Relaxed structures: amorphous SiO2/HfO2 with an oxide layer of 50% Ga and 50% Ra

Each slab has the added oxide between SiO2 below and HfO2 above. Learned potentials melted, quenched and relaxed it. DFT then relaxed only its middle, for up to 12 steps.

A slab (Ga4Hf24O106Ra4Si24), relaxed in r2SCAN:
162
Lattice="10.5 0 0 0 10.5 0 0 0 30" pbc="T T F"
O 0.076 7.246 5.49
O 2.615 6.814 5.666
O 7.717 6.801 6.02
O 3.907 4.44 6.071
O 1.752 9.341 6.132
O 5.443 2.107 6.157
O 6.523 4.466 6.208
Si 1.427 7.761 6.242
O 3.986 0.092 6.317
O 5.176 6.732 6.309
Si 9.23 7.217 6.42
Si 3.738 6.014 6.499
O 6.92 10.473 6.502
Si 5.208 3.607 6.634
O 9.103 8.836 6.605
Si 5.449 0.635 6.836
Si 6.545 5.991 6.776
Si 2.524 10.424 7.064
O 1.488 1.186 7.29
Si 8.323 10.082 7.273
O 9.348 0.839 7.475
O 10.342 3.313 7.504
O 9.539 5.99 7.464
O 1.266 7.563 7.859
Si 0.108 1.765 7.984
O 3.376 6.123 8.084
O 5.057 3.62 8.25
Si 10.142 4.735 8.284
O 6.45 5.825 8.426
O 5.37 0.556 8.456
O 2.964 9.984 8.583
O 7.96 9.428 8.7
O 1.083 5.178 8.895
Si 2.001 6.512 8.855
Si 5.653 4.68 9.314
Si 4.172 0.146 9.461
O 10.497 1.797 9.584
O 9.539 4.271 9.721
Si 9.021 8.986 9.865
O 10.443 9.53 9.931
O 8.724 7.355 10.128
O 3.495 1.479 10.157
O 6.708 3.764 10.248
O 2.343 7.375 10.196
O 4.621 5.383 10.341
Si 10.277 3.059 10.565
O 4.252 9.422 10.588
O 7.075 1.146 11.142
O 1.331 3.144 11.167
O 6.252 7.158 11.223
Si 3.12 8.4 11.18
Si 2.745 2.267 11.392
Si 7.378 2.743 11.352
Si 7.799 7.495 11.437
O 7.971 9.188 11.389
O 9.015 2.897 11.616
Si 5.039 6.219 11.661
O 3.952 3.2 11.971
O 3.841 7.224 12.174
Si 7.45 0.032 12.322
O 2.249 9.052 12.392
O 2.352 1.19 12.504
O 6.615 3.056 12.764
O 8.277 6.756 12.762
O 5.332 5.248 12.889
Si 5.113 3.616 13.028
O 8.694 0.613 13.118
O 0.365 7.089 13.144
O 6.204 9.956 13.151
Si 2.266 10.378 13.43
O 1.978 4.897 13.628
Hf 2.196 6.8 13.8
Si 9.426 7.204 13.869
O 0.946 10.485 14.315
O 9.013 8.639 14.417
O 3.539 10.244 14.398
O 4.678 3.328 14.53
Ga 9.625 10.305 14.508
Ra 10.062 3.25 14.7
Ga 5.296 9.81 14.741
Ga 3.096 4.188 14.941
O 9.31 6.23 15.146
O 3.715 5.922 15.324
O 1.685 7.53 15.557
O 9.229 0.869 15.882
O 2.018 3.182 15.929
O 4.989 8.309 15.878
O 6.119 0.176 16.145
Ra 6.47 5.523 16.093
Ga 7.672 1.162 16.76
O 10.358 4.706 16.826
Hf 0.003 6.887 16.814
O 7.849 3.005 16.87
Hf 3.346 7.181 16.938
Ra 2.302 0.631 17.14
O 0.098 8.855 17.471
O 7.212 7.593 17.596
Hf 5.968 9.04 17.659
O 1.72 6.178 17.807
Hf 1.684 3.951 17.864
O 0.341 2.391 18.018
O 4.367 6.088 18.224
O 7.347 0.081 18.274
Hf 8.981 4.063 18.259
O 3.933 8.631 18.289
O 3.211 2.938 18.439
O 9.616 6.436 18.518
O 7.324 5.089 18.59
Hf 0.031 9.414 19.385
O 0.605 4.225 19.636
O 1.239 0.514 19.668
O 8.747 2.791 19.709
Hf 7.63 6.825 19.663
O 6.123 8.501 19.746
O 1.324 8.105 19.852
Ra 5.376 3.238 19.975
Hf 4.179 7.114 20.017
O 8.78 8.531 19.962
Hf 0.078 2.152 20.055
Hf 0.563 6.27 20.107
Hf 7.424 10.132 20.241
O 9.327 0.454 20.587
O 2.573 5.948 20.598
O 5.752 6.047 20.588
O 5.839 0.644 20.682
O 9.158 5.854 20.735
O 0.528 1.984 22.283
O 4.019 1.984 22.283
O 7.525 1.979 22.281
O 0.531 7.231 22.264
O 4.014 7.232 22.265
O 7.525 7.226 22.262
O 0.526 4.702 22.476
O 4.026 4.703 22.476
O 7.526 4.697 22.467
O 0.529 9.956 22.466
O 4.025 9.956 22.466
O 7.526 9.952 22.459
Hf 5.777 5.814 22.75
Hf 9.276 5.813 22.75
Hf 2.276 0.575 22.763
Hf 5.777 0.57 22.758
Hf 9.278 0.569 22.759
Hf 2.276 5.819 22.755
Hf 7.527 8.478 23.846
Hf 0.526 3.232 23.87
Hf 4.026 3.233 23.869
Hf 7.526 3.23 23.866
Hf 0.528 8.479 23.851
Hf 4.024 8.481 23.851
O 2.275 1.937 24.246
O 5.777 1.934 24.236
O 9.276 1.932 24.238
O 2.275 7.187 24.229
O 5.774 7.185 24.216
O 9.277 7.182 24.218
O 2.276 4.381 24.289
O 5.779 4.379 24.288
O 9.273 4.377 24.288
O 2.276 9.629 24.282
O 5.778 9.625 24.277
O 9.275 9.622 24.276

A slab (Ga4Hf24O106Ra4Si24), relaxed in r2SCAN:
162
Lattice="10.5 0 0 0 10.5 0 0 0 29" pbc="T T F"
O 3.533 9.895 5.043
O 1.272 0.677 5.131
O 3.287 2.171 5.098
O 3.229 7.18 5.392
O 9.991 2.781 5.485
Si 2.821 0.724 5.646
O 2.45 4.68 5.609
O 9.232 0.253 5.835
O 5.011 3.895 5.786
Si 0.002 1.269 5.892
O 7.404 2.807 5.942
Si 3.462 3.5 6.005
Si 3.416 8.642 6.073
Si 2.376 6.126 6.303
Si 8.826 3.444 6.413
O 8.62 5.064 6.512
O 0.836 6.633 6.465
Si 6.089 3.212 6.79
O 1.993 8.897 6.869
O 4.726 8.61 7.006
O 7.237 9.408 6.96
Si 8.752 9.887 7.134
O 6.768 6.92 7.206
O 3.221 0.674 7.252
O 9.786 8.64 7.306
Si 0.744 7.982 7.396
O 0.48 1.343 7.452
O 5.498 1.942 7.612
O 3.233 3.182 7.605
Si 7.53 5.58 7.628
Si 6.188 8.374 7.624
O 6.457 4.384 7.841
O 3.021 6.167 7.818
O 9.069 2.975 7.955
Si 3.953 1.817 8.153
O 8.807 0.345 8.453
Si 9.789 1.639 8.512
O 8.669 5.948 8.783
O 0.541 7.566 8.96
O 6.296 8.302 9.194
O 0.898 5.242 9.364
Si 2.456 5.831 9.386
Si 10.114 6.292 9.469
O 4.252 1.657 9.745
O 9.78 2 10.099
O 6.979 2.372 10.203
O 3.211 4.661 10.264
O 2.863 7.122 10.273
Si 5.946 8.621 10.703
O 4.441 9.212 10.684
Si 5.476 2.065 10.794
Si 8.464 2.462 10.962
O 9.625 6.472 11.002
Si 3.091 8.429 11.224
O 7.132 9.607 11.177
O 1.849 9.351 11.393
O 8.659 3.966 11.543
O 4.956 3.351 11.604
O 5.955 7.281 11.631
Si 3.678 4.312 11.773
O 5.628 0.978 12.001
Si 9.349 5.351 12.133
O 8.228 1.386 12.176
Si 7.063 0.233 12.335
O 0.371 5.004 12.608
O 4.277 5.479 12.726
O 3.664 7.942 12.747
O 2.579 3.598 12.758
O 0.296 2.292 12.894
Si 4.959 6.952 12.873
Ra 2.022 0.408 13.29
Si 0.993 3.652 13.272
O 8.488 5.844 13.379
O 7.156 10.118 13.774
O 5.754 6.888 14.273
Ra 8.652 2.819 14.732
Ga 7.546 6.645 14.79
O 0.726 3.897 14.863
O 10.223 10.287 14.918
Ga 8.379 9.852 15.128
O 8.463 8.062 15.406
Ra 4.83 4.651 15.704
Ra 0.408 6.711 15.746
O 7.653 5.196 15.965
O 7.817 0.805 16.125
O 2.225 1.571 16.298
Hf 0.708 0.139 16.61
Ga 1.076 3.248 16.627
O 2.453 4.557 16.648
O 1.892 8.972 16.576
O 10.189 1.95 17.018
O 10.192 4.42 17.715
O 4.577 3.088 17.927
O 9.739 10.025 17.893
Hf 8.222 1.154 18.033
O 7.577 3.126 17.991
Hf 8.09 5.144 18.029
O 4.043 6.684 18.048
O 6.805 6.819 17.983
O 4.26 10.152 18.024
O 1.581 6.697 18.134
O 9.307 6.943 18.069
Hf 3.282 1.472 18.166
O 7.203 9.86 18.242
Hf 2.809 8.448 18.338
O 1.721 0.206 18.64
Hf 2.714 5.031 18.587
Ga 7.955 8.217 18.636
O 1.852 2.968 18.679
Hf 0.039 3.436 19.515
O 6.712 1.35 19.609
Hf 5.739 3.116 19.576
O 6.626 4.927 19.557
Hf 0.146 6.722 19.598
Hf 5.466 6.665 19.552
Hf 5.614 10.06 19.591
Hf 0.143 10.073 19.692
O 1.347 8.445 19.79
O 9.623 1.499 19.86
O 4.134 1.492 20.032
O 4.139 4.915 20.046
O 1.283 5.023 20.022
O 9.234 4.994 20.018
O 6.592 8.308 20.046
O 4.08 8.466 20.02
O 9.307 8.486 20.081
O 5.241 3.213 21.702
O 10.493 3.208 21.718
O 5.242 6.715 21.698
O 10.493 6.71 21.719
O 5.24 10.216 21.702
O 10.491 10.206 21.716
O 2.715 3.213 21.9
O 7.967 3.216 21.907
O 2.712 6.713 21.896
O 7.969 6.718 21.907
O 2.713 10.21 21.897
O 7.965 10.219 21.909
Hf 3.832 1.462 22.183
Hf 9.083 1.466 22.203
Hf 3.831 4.965 22.183
Hf 9.084 4.966 22.203
Hf 3.831 8.463 22.18
Hf 9.083 8.469 22.201
Hf 1.252 3.21 23.297
Hf 6.493 3.217 23.29
Hf 1.251 6.711 23.297
Hf 6.493 6.718 23.287
Hf 1.251 10.209 23.296
Hf 6.492 10.218 23.29
O 2.402 1.459 23.715
O 5.202 1.469 23.659
O 7.643 1.469 23.725
O 10.46 1.46 23.671
O 2.399 4.964 23.715
O 5.2 4.97 23.657
O 7.641 4.968 23.72
O 10.456 4.958 23.676
O 2.4 8.458 23.715
O 5.201 8.467 23.654
O 7.641 8.469 23.721
O 10.456 8.466 23.675

A slab (Ga4Hf24O106Ra4Si24), relaxed in r2SCAN:
162
Lattice="10.5 0 0 0 10.5 0 0 0 29" pbc="T T F"
O 6.418 1.572 5.177
O 6.151 4.342 5.203
O 4.098 6.416 5.178
O 1.29 6.825 5.222
O 8.534 3.008 5.35
O 9.166 7.465 5.322
O 7.341 9.453 5.484
O 0.769 2.7 5.749
Si 6.956 3.012 5.746
O 4.811 10.078 5.742
O 10.021 4.987 5.812
Si 5.498 5.743 5.81
O 6.619 6.899 5.754
Si 6.309 0.128 5.936
Si 2.75 7.057 5.917
Si 10.364 6.546 5.952
Si 7.791 7.989 6.037
O 2.774 8.665 6.148
O 2.642 0.963 6.207
Si 9.867 3.431 6.157
Si 3.431 10.082 6.571
Si 2.055 2.389 6.705
O 3.116 3.634 6.726
O 5.06 5.32 7.317
O 2.64 6.227 7.311
O 6.863 2.955 7.38
O 6.517 0.387 7.521
O 10.346 6.828 7.563
O 8.091 8.083 7.644
O 9.66 3.035 7.732
Si 3.524 4.917 7.67
O 3.594 10.123 8.177
O 1.585 2.335 8.263
Si 6.589 1.735 8.407
Si 9.029 7.041 8.484
O 8.13 5.674 8.658
O 5.096 2.1 9.001
Si 0.096 2.473 8.958
O 3.562 4.394 9.208
O 1.874 8.558 9.285
O 7.63 1.51 9.591
Si 3.198 9.497 9.584
O 0.068 0.987 9.687
O 9.72 7.731 9.801
Si 4.71 3.423 9.86
O 6.109 4.24 9.929
Si 7.163 5.451 10.006
O 10.227 3.509 10.169
O 6.31 6.793 10.342
Si 0.713 8.103 10.316
O 4.454 8.756 10.294
O 2.637 0.235 10.469
Si 1.101 0.567 10.888
O 1.339 6.824 11.083
Si 7.567 1.172 11.191
O 8.226 5.032 11.162
O 4.174 2.944 11.316
Si 5.277 7.692 11.256
O 0.619 9.46 11.354
Si 9.213 3.768 11.458
O 8.299 10.305 11.53
O 5.995 1.059 11.665
O 8.322 2.462 11.834
O 4.041 6.761 11.841
O 1.17 1.737 11.975
Si 2.468 6.496 12.226
Si 4.846 1.934 12.41
O 6.177 8.344 12.436
O 10.108 4.132 12.742
Ga 1.285 3.468 12.77
O 2.329 4.983 12.759
Ga 7.927 9.126 12.86
O 3.681 0.969 13.096
O 9.465 8.082 13.221
Ga 0.623 8.762 13.297
O 2.083 7.621 13.371
O 5.587 2.768 13.544
O 1.257 10.344 13.995
Si 2.378 1.009 14.117
O 1.776 2.554 14.33
O 7.71 9.794 14.522
Ra 5.243 9.61 15.068
Ga 5.733 2.915 15.296
Ra 8.404 6.565 15.454
O 2.978 0.932 15.641
Ra 2.697 6.59 15.817
O 4.17 3.926 15.884
Ra 9.5 0.493 15.957
O 6.773 4.213 16.064
O 0.398 7.92 16.217
O 6.022 7.397 16.328
O 5.917 1.412 16.373
Hf 2.596 2.801 16.395
O 1.258 4.367 16.5
Hf 5.575 4.335 17.654
O 3.887 8.855 17.718
O 9.312 2.664 17.863
O 8.974 9.283 17.87
O 4.061 2.627 17.982
O 4.197 5.901 17.987
O 9.719 5.975 18.047
O 1.53 2.327 18.109
Hf 0.134 8.149 18.124
Hf 0.163 4.085 18.169
Hf 5.591 7.678 18.188
O 6.294 9.665 18.152
Hf 5.555 1.057 18.357
O 6.79 5.682 18.459
O 1.227 9.776 18.59
O 6.541 2.884 18.7
O 1.814 7.31 19.027
Hf 2.903 9.238 19.354
Hf 8.318 2.33 19.596
Hf 2.865 2.634 19.603
O 1.653 4.396 19.565
Hf 8.36 6.145 19.598
Hf 7.971 9.556 19.564
Hf 3.069 5.918 19.651
O 7.034 7.763 19.71
O 3.907 0.691 19.781
O 6.912 0.801 19.855
O 9.267 4.206 20.029
O 9.546 7.781 20.046
O 9.406 0.693 20.084
O 4.19 4.151 20.085
O 4.221 7.643 20.077
O 3.01 2.454 21.708
O 8.259 2.453 21.711
O 3.01 5.956 21.708
O 8.259 5.954 21.71
O 3.01 9.453 21.707
O 8.26 9.452 21.71
O 0.287 2.451 21.91
O 5.539 2.453 21.906
O 0.287 5.95 21.908
O 5.539 5.952 21.905
O 0.288 9.451 21.907
O 5.538 9.453 21.904
Hf 4.427 0.704 22.192
Hf 9.677 0.699 22.195
Hf 4.426 4.203 22.191
Hf 9.675 4.2 22.196
Hf 4.426 7.702 22.19
Hf 9.675 7.7 22.195
Hf 1.763 2.45 23.295
Hf 7.012 2.451 23.296
Hf 1.763 5.949 23.295
Hf 7.012 5.952 23.295
Hf 1.764 9.449 23.294
Hf 7.011 9.452 23.294
O 0.618 0.699 23.72
O 3.06 0.702 23.664
O 5.867 0.703 23.717
O 8.309 0.701 23.668
O 0.618 4.2 23.723
O 3.058 4.202 23.663
O 5.867 4.204 23.719
O 8.308 4.203 23.669
O 0.619 7.7 23.72
O 3.059 7.703 23.666
O 5.868 7.703 23.717
O 8.309 7.703 23.67

A slab (Ga4Hf24O106Ra4Si24), relaxed in r2SCAN:
162
Lattice="10.5 0 0 0 10.5 0 0 0 29" pbc="T T F"
O 2.559 4.74 5.201
O 4.433 6.752 5.215
O 5.259 4.156 5.271
O 10.474 4.151 5.538
Si 4.066 5.213 5.649
O 2.59 8.597 5.647
O 5.133 9.379 5.71
O 5.955 1.586 5.755
O 7.864 3.404 5.948
O 10.284 9.016 5.926
Si 6.244 3.152 6.135
Si 4.122 8.143 6.054
Si 1.242 4.993 6.152
O 0.971 6.608 6.184
O 7.634 10.082 6.212
Si 6.064 0.06 6.369
Si 1.165 8.214 6.355
Si 9.262 3.897 6.613
Si 8.955 9.348 6.851
O 3.843 5.244 7.248
O 9.126 5.378 7.255
O 8.441 7.936 7.425
O 5.896 3.523 7.681
O 1.379 4.453 7.704
O 4.256 7.725 7.652
O 9.848 2.943 7.827
O 5.434 0.229 7.869
O 1.408 8.662 7.888
O 6.817 6.023 8.028
Si 8.358 6.497 8.105
O 9.446 10.3 8.065
Si 3.867 6.323 8.441
Si 6.134 4.733 8.742
Si 0.545 3.571 8.802
O 2.485 6.595 9.207
Si 1.74 8.027 9.316
Si 5.871 0.482 9.43
O 7.449 0.846 9.43
O 1.379 2.311 9.431
O 4.854 5.5 9.44
Si 8.851 0.057 9.541
O 8.713 6.591 9.669
O 6.985 4.154 9.996
O 0.055 4.468 10.033
O 0.374 7.859 10.098
O 2.695 9.021 10.142
O 8.57 9.155 10.281
O 5.589 9.6 10.255
O 9.892 0.904 10.41
O 5.189 1.664 10.383
Si 9.351 7.767 10.594
Si 0.819 1.565 10.763
O 1.757 0.504 11.498
Si 10.41 4.188 11.638
Si 7.289 4.35 11.563
Si 2.421 9.526 11.655
O 0.517 2.68 11.899
O 8.82 4.098 11.926
Si 5.412 9.526 11.864
Si 5.408 1.853 12.015
O 9.303 7.429 12.125
O 6.848 5.753 12.188
O 6.558 3.052 12.378
O 3.875 9.704 12.353
O 6.12 0.407 12.478
O 5.942 8.172 12.503
O 1.5 8.583 12.536
O 0.678 5.202 12.551
O 4.159 2.167 12.915
Ga 1.353 6.803 13.105
O 3.097 6.444 13.334
Si 6.529 6.875 13.332
Ga 9.406 8.167 13.799
Ga 0.043 1.074 13.925
O 9.406 2.41 14.144
O 9.841 9.938 14.091
O 7.67 7.602 14.248
O 5.471 6.164 14.322
O 1.636 1.57 14.549
Hf 7.611 2.973 14.501
Ga 3.309 2.433 14.562
Si 3.853 5.852 14.64
O 0.256 7.165 14.568
O 3.47 4.266 14.841
O 8.048 4.605 15.181
Ra 5.843 9.984 15.453
Ra 1.869 9.199 15.572
Ra 0.39 4.375 15.674
O 4.031 1.418 15.9
O 3.485 6.787 15.898
O 7.163 1.767 15.952
Ra 7.492 6.729 16.948
O 5.192 8.422 17.466
O 2.012 2.761 17.736
O 9.638 8.174 17.671
O 2.061 0.229 17.822
O 9.269 0.287 17.828
O 9.345 2.781 17.754
O 9.626 5.423 17.78
O 5.35 5.498 17.752
O 5.695 0.571 17.899
O 2.067 5.526 17.888
O 2.083 8.064 17.862
Hf 3.731 1.492 17.962
Hf 7.623 1.507 18.006
Hf 3.864 6.87 18.013
Hf 0.413 1.589 18.358
Hf 0.471 6.888 18.415
O 7.197 3.154 19.003
O 4.126 3.105 19.092
O 7.359 8.427 19.223
Hf 2.212 4.176 19.35
Hf 9.162 4.247 19.325
Hf 9.145 9.348 19.326
Hf 5.649 9.443 19.282
Hf 5.694 4.478 19.403
Hf 2.191 9.395 19.459
O 3.937 8.267 19.625
O 3.825 0.348 19.742
O 0.433 3.048 19.72
O 7.508 0.407 19.787
O 7.484 5.496 19.828
O 3.851 5.577 19.842
O 0.447 0.296 19.875
O 0.426 5.522 19.925
O 0.433 8.272 19.871
O 2.173 4.409 21.502
O 5.674 4.41 21.503
O 9.175 4.409 21.501
O 2.174 9.658 21.504
O 5.673 9.659 21.504
O 9.176 9.658 21.504
O 2.174 1.684 21.696
O 5.674 1.684 21.698
O 9.172 1.684 21.696
O 2.173 6.936 21.694
O 5.674 6.936 21.697
O 9.174 6.935 21.696
Hf 0.422 0.569 21.986
Hf 3.923 0.569 21.987
Hf 7.423 0.57 21.987
Hf 0.423 5.819 21.985
Hf 3.923 5.82 21.985
Hf 7.423 5.82 21.985
Hf 2.174 3.155 23.085
Hf 5.674 3.156 23.086
Hf 9.174 3.156 23.085
Hf 2.174 8.405 23.086
Hf 5.675 8.406 23.087
Hf 9.175 8.405 23.087
O 0.423 2.008 23.509
O 3.924 2.008 23.512
O 7.423 2.007 23.514
O 0.423 4.45 23.459
O 3.923 4.45 23.459
O 7.425 4.449 23.459
O 0.424 7.257 23.51
O 3.923 7.258 23.511
O 7.424 7.257 23.513
O 0.424 9.7 23.461
O 3.924 9.699 23.462
O 7.423 9.698 23.461

A slab (Ga4Hf24O106Ra4Si24), relaxed in r2SCAN:
162
Lattice="10.5 0 0 0 10.5 0 0 0 29" pbc="T T F"
O 8.712 0.802 5.057
O 3.571 0.845 5.224
O 0.924 1.578 5.172
O 3.072 6.178 5.213
O 9.361 3.34 5.299
O 2.744 3.464 5.313
O 8.337 8.736 5.499
O 6.132 10.405 5.456
Si 9.87 1.815 5.637
O 0.664 5.128 5.621
Si 2.43 1.911 5.741
O 8.807 6.131 5.709
O 4.128 8.732 5.683
Si 7.721 10.218 5.801
Si 2.249 4.91 5.862
Si 9.651 4.77 6.043
Si 4.583 10.281 5.982
Si 3.612 7.319 6.269
Si 8.448 7.494 6.539
O 4.711 6.505 7.148
O 9.931 1.533 7.241
O 7.008 7.413 7.233
O 2.352 7.602 7.279
O 2.51 1.845 7.368
O 7.852 10.403 7.413
O 2.392 4.998 7.486
O 4.439 0.126 7.585
O 9.295 4.494 7.616
O 9.434 7.773 7.817
O 7.606 2.42 7.909
O 6.715 4.896 7.997
Si 6.062 6.389 8.008
Si 8.604 1.15 8.094
Si 2.115 6.365 8.318
Si 3.667 1.329 8.387
Si 7.96 3.932 8.368
O 4.771 2.489 8.763
O 0.696 6.498 9.08
Si 10.031 7.594 9.276
O 9.127 0.889 9.573
O 3.103 6.404 9.633
O 5.911 6.807 9.558
O 2.917 0.725 9.661
O 0.022 9.058 9.755
O 8.261 3.936 9.98
Si 4.474 3.048 10.293
O 2.888 3.432 10.258
O 8.964 6.99 10.347
Si 9.858 10.315 10.522
O 0.284 3.702 10.61
O 5.262 4.436 10.639
Si 5.694 5.939 10.882
O 4.55 9.404 11.145
Si 9.281 3.704 11.242
Si 2.747 6.618 11.205
Ga 3.669 0.464 11.268
Si 1.736 3.78 11.313
O 0.454 0.549 11.432
O 4.775 1.951 11.433
O 8.597 9.724 11.357
Si 8.553 6.446 11.811
O 4.498 6.792 11.756
O 2.051 7.866 11.801
O 2.173 5.25 11.885
O 6.963 6.066 11.856
O 8.889 2.454 12.165
O 9.297 5.077 12.175
Si 4.827 8.448 12.354
O 1.644 2.735 12.549
O 6.451 8.588 12.64
Si 1.267 1.155 12.711
Si 7.995 9.1 12.695
O 2.671 0.374 12.854
O 8.781 7.645 12.932
Ga 9.002 1.424 13.668
O 4.198 8.527 13.802
O 8.084 10.257 13.817
O 0.293 0.97 13.997
Ra 1.624 8.037 14.376
Ra 5.416 0.453 14.871
O 5.571 3.425 14.888
Ra 6.024 6.785 15.066
O 8.416 2.208 15.174
O 8.068 5.233 15.715
O 3.426 5.775 15.672
Ga 4.297 4.108 15.998
Hf 7.209 3.43 16.121
O 0.433 5.174 16.29
O 5.679 8.859 16.584
O 0.841 9.342 16.641
Ra 0.442 1.62 16.816
O 2.846 3.425 16.891
Ga 9.302 5.402 17.022
O 6.238 1.866 17.068
O 5.748 4.837 17.083
Hf 2.116 5.373 17.171
O 8.783 3.744 17.894
O 9.274 6.945 18.114
O 1.545 7.069 18.182
Hf 0.157 8.622 18.256
O 4.108 6.872 18.387
Hf 5.304 8.708 18.44
O 9.543 10.368 18.385
O 4.082 10.466 18.398
Hf 5.563 1.456 18.844
O 4.733 3.378 18.97
Hf 5.483 5.368 18.983
O 6.58 7.225 19.108
O 2.045 4.876 19.215
O 6.594 10.085 19.216
O 1.916 1.705 19.442
O 7.229 1.952 19.799
O 1.538 8.95 19.79
Hf 8.41 0.115 19.94
Hf 8.592 3.459 19.926
Hf 2.743 7.019 19.873
Hf 3.01 3.313 19.962
O 7.154 4.939 19.954
Hf 8.343 6.771 19.958
Hf 2.827 10.498 19.994
O 4.069 8.632 20.387
O 9.188 8.627 20.372
O 4.247 1.519 20.549
O 9.608 1.747 20.492
O 9.609 5.207 20.464
O 4.127 5.34 20.521
O 3.006 3.425 22.1
O 8.26 3.443 22.1
O 3.011 6.914 22.106
O 8.263 6.943 22.098
O 3.005 10.438 22.109
O 8.257 10.432 22.108
O 0.283 3.436 22.302
O 5.535 3.434 22.288
O 0.29 6.937 22.298
O 5.536 6.931 22.289
O 0.284 10.434 22.314
O 5.53 10.435 22.303
Hf 4.414 1.686 22.59
Hf 9.671 1.686 22.592
Hf 4.415 5.181 22.584
Hf 9.67 5.189 22.585
Hf 4.422 8.68 22.587
Hf 9.67 8.684 22.597
Hf 1.754 3.432 23.689
Hf 6.999 3.438 23.68
Hf 1.754 6.928 23.691
Hf 7.004 6.934 23.68
Hf 1.755 10.432 23.697
Hf 7.002 10.436 23.688
O 0.604 1.687 24.122
O 3.045 1.685 24.066
O 5.852 1.691 24.113
O 8.29 1.692 24.054
O 0.601 5.187 24.118
O 3.044 5.172 24.06
O 5.849 5.185 24.109
O 8.291 5.193 24.051
O 0.606 8.678 24.128
O 3.046 8.676 24.054
O 5.855 8.682 24.112
O 8.294 8.685 24.064

A slab (Ga4Hf24O106Ra4Si24), relaxed in r2SCAN:
162
Lattice="10.5 0 0 0 10.5 0 0 0 29" pbc="T T F"
O 4.519 5.859 5.01
O 6.736 7.377 5.149
O 4.384 8.617 5.112
O 4.951 3.143 5.345
O 5.227 0.574 5.547
O 8.844 5.83 5.487
Si 5.155 7.275 5.533
O 8.979 3.137 5.686
O 2.621 10.382 5.799
O 0.638 4.596 5.944
Si 4.517 4.554 6.001
Si 4.161 9.939 6.018
Si 8.043 7.101 6.084
O 9.036 8.365 6.146
O 8.569 0.456 6.193
Si 9.541 4.578 6.203
O 1.422 2.11 6.254
Si 5.426 1.963 6.362
Si 8.461 1.982 6.708
O 3.075 4.313 6.695
Si 1.598 0.597 6.835
Si 1.624 3.633 6.808
O 6.899 2.22 6.927
Si 9.264 9.726 6.982
O 0.322 10.137 7.027
O 5.689 4.797 7.108
O 5.017 7.252 7.16
O 7.51 6.721 7.582
O 4.508 1.939 7.716
O 4.37 9.854 7.658
O 9.303 4.631 7.837
Si 6.006 6.187 7.88
O 9.339 2.092 8.089
O 2.257 0.732 8.313
O 1.1 3.578 8.361
O 8.564 9.489 8.45
Si 3.866 0.668 8.499
Si 10.008 3.449 8.722
O 5.685 6.277 9.473
Si 8.674 9.786 10.024
O 3.93 0.67 10.11
O 10.007 3.193 10.311
O 9.467 0.623 10.367
O 7.131 10.064 10.383
O 1.311 1.212 10.999
Si 5.374 6.804 10.98
O 9.233 8.582 10.968
Si 10.294 1.771 11.092
Si 2.889 1.248 11.238
O 5.367 8.412 11.248
O 3.244 2.806 11.459
O 3.923 6.316 11.5
Si 6.402 9.572 11.709
O 5.546 3.89 11.866
O 6.565 6.241 11.954
O 8.161 4.079 12.318
O 5.792 0.409 12.354
O 3.238 0.395 12.599
O 9.787 2.029 12.612
Si 4.169 3.461 12.59
Si 6.731 4.747 12.572
Si 9.067 8.489 12.615
O 7.448 8.953 12.821
O 1.721 6.737 12.943
Si 3.254 6.24 13.002
Si 9.38 3.49 13.248
O 0.174 4.403 13.238
O 9.14 6.981 13.203
Si 4.637 0.745 13.423
O 3.392 4.631 13.399
O 9.993 9.46 13.458
O 4.532 2.344 13.721
Ga 0.173 6.119 13.748
O 4.028 7.053 14.145
O 6.422 4.808 14.167
Ra 2 9.054 14.419
O 4.823 10.349 14.711
O 8.832 3.283 14.763
Ra 6.416 7.519 15.03
O 1.448 1.306 15.293
Ga 7.079 3.507 15.32
Ra 9.276 0.597 15.474
O 6.654 1.753 15.471
O 0.451 6.423 15.547
Ra 3.479 4.342 16.385
Hf 5.459 0.641 16.574
O 3.602 9.679 16.781
Hf 2.173 0.83 16.936
O 3.912 1.866 16.867
O 6.667 4.396 16.873
O 6.838 9.616 16.873
O 0.728 9.809 17.022
Ga 10.496 6.014 17.211
O 1.385 5.047 18.061
O 6.263 2.007 18.202
O 9.269 4.848 18.192
O 9.629 7.362 18.224
O 1.482 2.266 18.29
O 2.014 7.617 18.443
O 5.506 7.586 18.371
O 9.141 2.352 18.457
Hf 7.519 3.635 18.505
Hf 3.728 8.762 18.52
O 8.944 9.909 18.672
Hf 0.348 9.069 18.804
Hf 7.05 9.173 18.846
Ga 0.214 3.653 18.883
O 5.182 10.199 18.94
O 2.431 10.208 19.116
O 3.826 5.317 19.604
O 7.166 5.254 19.73
Hf 2 6.218 19.916
Hf 9.102 6.319 19.95
Hf 9.015 1.038 20.018
Hf 5.644 1.384 20.002
Hf 5.447 6.378 20.002
Hf 1.914 1.359 20.078
O 0.269 0.049 20.247
O 7.214 0.066 20.324
O 0.248 5.165 20.286
O 7.384 7.735 20.346
O 3.788 2.179 20.433
O 0.241 2.558 20.515
O 7.295 2.624 20.465
O 0.27 7.708 20.475
O 3.822 7.784 20.463
O 2.043 1.334 22.13
O 5.535 1.332 22.131
O 9.03 1.332 22.132
O 2.039 6.59 22.105
O 5.533 6.585 22.109
O 9.031 6.587 22.106
O 2.04 3.86 22.315
O 5.535 3.858 22.326
O 9.036 3.857 22.321
O 2.042 9.117 22.303
O 5.544 9.115 22.306
O 9.04 9.115 22.304
Hf 0.288 2.746 22.613
Hf 3.787 2.743 22.617
Hf 7.285 2.744 22.619
Hf 0.29 8 22.584
Hf 3.791 7.998 22.585
Hf 7.29 7.997 22.588
Hf 2.043 0.076 23.707
Hf 5.542 0.076 23.71
Hf 9.04 0.076 23.709
Hf 2.039 5.338 23.694
Hf 5.535 5.338 23.701
Hf 9.037 5.338 23.696
O 0.289 1.371 24.083
O 3.789 1.37 24.092
O 7.285 1.372 24.093
O 0.289 4.191 24.13
O 3.784 4.188 24.138
O 7.287 4.191 24.136
O 0.286 6.63 24.055
O 3.785 6.63 24.063
O 7.285 6.631 24.064
O 0.291 9.428 24.122
O 3.793 9.426 24.122
O 7.294 9.427 24.127
